Relaxed structures: R-3 MgTiO3(01-12) on Pnma CaMnO3(010)

1 cell of MgTiO3(01-12) on 1 of CaMnO3(010), with [2-1-10] along [001]; the film is strained by +3.9% and −3.0% in the plane and −0.4% along its normal. The learned potential PET-MAD placed the film on the substrate, for up to three pairs of terminations. DFT then relaxed up to 6 Å on each side of the interface, with the rest of the substrate held and the rest of the film rigid, and the same atoms of each slab alone.

The interface (12 Ca, 10 Mg, 12 Mn, 66 O and 10 Ti atoms), relaxed in r2SCAN+rVV10:
110
Lattice="5.2433 0 0 0 5.2808 0 0 0 53.76" pbc="T T F"
O 0.234 0.057 7.316
O 2.389 2.697 7.316
Ca 0.059 2.459 7.476
Ca 2.569 5.099 7.474
O 3.724 1.114 8.976
O 4.141 3.755 8.974
Mn 2.629 2.638 9.163
Mn 5.237 5.278 9.162
O 1.101 1.531 9.426
O 1.521 4.171 9.424
Ca 2.594 0.191 11.059
O 2.957 2.578 11.053
Ca 0.028 2.832 11.06
O 4.908 5.217 11.053
O 1.099 1.53 12.652
O 1.523 4.17 12.652
Mn 0 0 12.913
Mn 2.622 2.64 12.913
O 3.72 1.11 13.175
O 4.145 3.751 13.175
O 0.352 0.052 14.766
Ca 5.205 2.431 14.766
O 2.27 2.692 14.766
Ca 2.66 5.072 14.766
O 3.72 1.11 16.356
O 4.145 3.751 16.356
Mn 0 0 16.618
Mn 2.622 2.64 16.618
O 1.099 1.53 16.88
O 1.523 4.17 16.88
Ca 2.583 0.209 18.471
O 2.974 2.588 18.471
Ca 0.039 2.849 18.471
O 4.891 5.229 18.471
O 1.099 1.53 20.061
O 1.523 4.17 20.061
Mn 0 0 20.323
Mn 2.622 2.64 20.323
O 3.72 1.11 20.585
O 4.145 3.751 20.585
O 0.352 0.052 22.175
Ca 5.205 2.431 22.175
O 2.27 2.692 22.175
Ca 2.66 5.072 22.175
O 3.728 1.111 23.754
O 4.13 3.746 23.752
Mn 2.62 2.628 24.025
Mn 5.233 5.268 24.029
O 1.108 1.505 24.283
O 1.51 4.143 24.275
Ca 0.03 2.84 25.832
Ca 2.583 0.184 25.853
O 3.017 2.563 25.896
O 4.84 5.181 25.872
O 1.106 1.449 27.273
O 1.487 4.08 27.302
Mn 0.03 0.009 27.726
Mn 2.522 2.592 27.709
O 3.591 0.952 28.028
O 4.265 3.583 28.15
O 1.779 2.566 29.501
O 0.633 5.188 29.477
Mg 2.594 0.596 29.763
Ti 5.199 3.309 29.798
O 4.201 1.965 30.582
O 3.643 4.425 30.683
Mg 5.236 0.429 31.381
Ti 2.61 3.051 31.379
O 0.862 3.747 31.628
O 1.912 1.143 31.775
O 3.307 2.916 33.098
O 4.348 0.294 33.215
Ti 2.614 0.99 33.501
Mg 5.215 3.65 33.482
O 1.557 4.925 34.217
O 1.024 2.137 34.314
Ti 5.212 0.794 35.042
Mg 2.616 3.413 35.045
O 3.475 1.488 35.337
O 4.518 4.158 35.448
O 0.69 0.64 36.769
O 1.731 3.313 36.881
Mg 2.59 1.39 37.172
Ti 5.238 4.008 37.175
O 4.18 2.67 37.907
O 3.647 5.146 37.99
Mg 5.238 1.147 38.723
Ti 2.591 3.809 38.72
O 0.854 4.503 39.016
O 1.897 1.892 39.127
O 3.312 3.655 40.448
O 4.353 1.048 40.559
Ti 2.616 1.742 40.853
Mg 5.212 4.405 40.85
O 1.558 0.405 41.585
O 1.033 2.902 41.654
Ti 5.229 1.558 42.39
Mg 2.612 4.155 42.378
O 3.487 2.248 42.695
O 4.502 4.918 42.839
O 0.707 1.453 44.08
O 1.732 4.131 44.197
Mg 2.655 2.057 44.556
Ti 5.121 4.83 44.592
O 4.224 3.396 45.32
O 3.735 0.621 45.463
Ti 2.4 4.416 45.904
Mg 0.135 1.918 46.018
O 0.936 0.092 46.317
O 1.881 2.79 46.437

The strained slab of R-3 MgTiO3(01-12) alone (10 Mg, 30 O and 10 Ti atoms), relaxed in r2SCAN+rVV10:
50
Lattice="5.2433 0 0 0 5.2808 0 0 0 30.24" pbc="T T F"
O 0.686 5.034 6.631
O 1.658 2.447 6.751
Mg 2.441 0.615 7.04
Ti 0.189 3.396 7.162
O 4.101 1.918 7.6
O 3.599 4.426 7.754
Mg 5.168 0.477 8.505
Ti 2.709 2.987 8.467
O 0.853 3.684 8.872
O 1.865 1.082 8.984
O 3.323 2.89 10.225
O 4.339 0.285 10.368
Ti 2.595 0.972 10.674
Mg 5.211 3.65 10.686
O 1.549 4.909 11.411
O 1.025 2.128 11.495
Ti 5.207 0.787 12.212
Mg 2.611 3.405 12.215
O 3.47 1.48 12.508
O 4.513 4.151 12.619
O 0.685 0.632 13.94
O 1.726 3.306 14.051
Mg 2.585 1.382 14.342
Ti 5.233 4 14.345
O 4.175 2.663 15.077
O 3.642 5.139 15.16
Mg 5.232 1.14 15.894
Ti 2.585 3.802 15.891
O 0.848 4.496 16.186
O 1.891 1.885 16.297
O 3.306 3.647 17.618
O 4.347 1.04 17.729
Ti 2.611 1.735 18.024
Mg 5.206 4.397 18.02
O 1.553 0.397 18.755
O 1.028 2.895 18.824
Mg 2.607 4.148 19.549
Ti 5.224 1.551 19.561
O 3.482 2.241 19.865
O 4.497 4.911 20.01
O 0.702 1.446 21.25
O 1.726 4.124 21.367
Mg 2.65 2.05 21.727
Ti 5.116 4.823 21.763
O 4.219 3.388 22.49
O 3.73 0.614 22.634
Ti 2.395 4.409 23.074
Mg 0.13 1.911 23.188
O 0.931 0.084 23.487
O 1.876 2.783 23.607

The interface (12 Ca, 10 Mg, 12 Mn, 66 O and 10 Ti atoms), relaxed in r2SCAN+rVV10:
110
Lattice="5.2433 0 0 0 5.2808 0 0 0 53.76" pbc="T T F"
O 0.865 1.437 7.173
O 1.759 4.077 7.174
Mn 2.286 2.449 7.676
Mn 0.339 5.09 7.676
O 3.571 1.337 7.805
O 4.296 3.978 7.807
Ca 5.009 2.422 9.363
Ca 2.858 5.061 9.363
O 0.52 0.163 9.482
O 2.102 2.802 9.481
O 3.749 1.175 11.009
O 4.117 3.815 11.007
Mn 0.047 0.015 11.332
Mn 2.575 2.656 11.332
O 1.127 1.508 11.653
O 1.495 4.148 11.652
Ca 2.583 0.209 13.186
O 2.974 2.588 13.186
Ca 0.039 2.849 13.186
O 4.891 5.229 13.186
O 1.099 1.53 14.776
O 1.523 4.17 14.776
Mn 0 0 15.038
Mn 2.622 2.64 15.038
O 3.72 1.11 15.3
O 4.145 3.751 15.3
O 0.352 0.052 16.89
Ca 5.205 2.431 16.89
O 2.27 2.692 16.89
Ca 2.66 5.072 16.89
O 3.72 1.11 18.481
O 4.145 3.751 18.481
Mn 0 0 18.743
Mn 2.622 2.64 18.743
O 1.099 1.53 19.005
O 1.523 4.17 19.005
Ca 2.583 0.209 20.595
O 2.974 2.588 20.595
Ca 0.039 2.849 20.595
O 4.891 5.229 20.595
O 1.099 1.53 22.186
O 1.523 4.17 22.186
Mn 0 0 22.448
Mn 2.622 2.64 22.448
O 3.72 1.11 22.709
O 4.145 3.751 22.709
O 0.354 0.055 24.305
Ca 5.213 2.44 24.288
O 2.272 2.695 24.288
Ca 2.654 5.073 24.287
O 3.731 1.11 25.879
O 4.129 3.766 25.876
Mn 5.231 0.001 26.147
Mn 2.638 2.638 26.176
O 1.105 1.5 26.417
O 1.493 4.151 26.427
Ca 2.577 0.218 27.923
Ca 0.019 2.853 27.915
O 2.976 2.557 27.978
O 4.873 5.206 28.061
O 0.79 1.777 29.704
O 1.655 4.44 29.736
Ti 0.051 0.083 29.957
Mg 2.585 2.661 29.967
O 3.602 1.061 30.636
O 4.175 3.87 30.586
Mg 0.037 2.441 31.515
Ti 2.602 5.001 31.509
O 0.867 0.396 31.849
O 1.953 3.099 31.966
O 3.35 4.9 33.217
O 4.395 2.277 33.351
Mg 0.009 0.352 33.657
Ti 2.665 2.971 33.67
O 1.606 1.629 34.391
O 1.074 4.123 34.486
Mg 2.668 0.118 35.2
Ti 0.021 2.78 35.197
O 3.527 3.474 35.492
O 4.57 0.863 35.604
O 0.742 2.625 36.925
O 1.783 0.018 37.036
Ti 0.047 0.713 37.33
Mg 2.642 3.375 37.327
O 3.699 1.851 38.145
O 4.232 4.656 38.062
Ti 2.642 0.514 38.875
Mg 0.046 3.133 38.879
O 0.905 1.208 39.171
O 1.949 3.878 39.282
O 3.364 0.36 40.603
O 4.404 3.034 40.714
Mg 0.02 1.11 41.005
Ti 2.668 3.728 41.009
O 1.61 2.39 41.74
O 1.085 4.888 41.809
Mg 2.664 0.86 42.534
Ti 0.038 3.544 42.545
O 3.539 4.234 42.85
O 4.553 1.623 42.995
O 0.759 3.439 44.235
O 1.784 0.836 44.352
Ti 5.173 1.535 44.748
Mg 2.707 4.043 44.712
O 4.276 0.1 45.475
O 3.787 2.607 45.619
Ti 2.452 1.121 46.059
Mg 0.187 3.904 46.173
O 0.988 2.078 46.472
O 1.933 4.776 46.592
